Relaxed crystal structures

NaCuO2 (Pnnm), relaxed in r2SCAN+U:
{"group": "Pnnm", "cell": {"a": 5.814, "b": 5.642, "c": 2.736}, "sites": [["Cu", "2a", 0, 0, 0], ["Na", "2c", 0, 0.5, 0], ["O", "4g", 0.3744, 0.3247, 0]]}

KCuO2 (Pnma), relaxed in r2SCAN+U:
{"group": "Pnma", "cell": {"a": 5.279, "b": 6.209, "c": 8.646}, "sites": [["K", "4c", 0.164, 0.25, 0.0989], ["Cu", "4c", 0.3983, 0.25, 0.7509], ["O", "8d", 0.1478, 0.0549, 0.79]]}

BaCu2O4 (Imma), relaxed in r2SCAN+U:
{"group": "Imma", "cell": {"a": 9.194, "b": 5.339, "c": 8.953}, "sites": [["Ba", "4c", 0.25, 0.25, 0.25], ["Cu", "4e", 0, 0.25, -0.0144], ["Cu", "4e", 0, 0.25, 0.5071], ["O", "8f", 0.1345, 0, 0], ["O", "8h", 0, 0.0103, 0.3622]]}

BaCu2O4 (Imma), relaxed in HSEsol:
{"group": "Imma", "cell": {"a": 9.091, "b": 5.271, "c": 8.882}, "sites": [["Ba", "4c", 0.25, 0.25, 0.25], ["Cu", "4e", 0, 0.25, -0.0137], ["Cu", "4e", 0, 0.25, 0.507], ["O", "8f", 0.1336, 0, 0], ["O", "8h", 0, 0.0108, 0.3636]]}
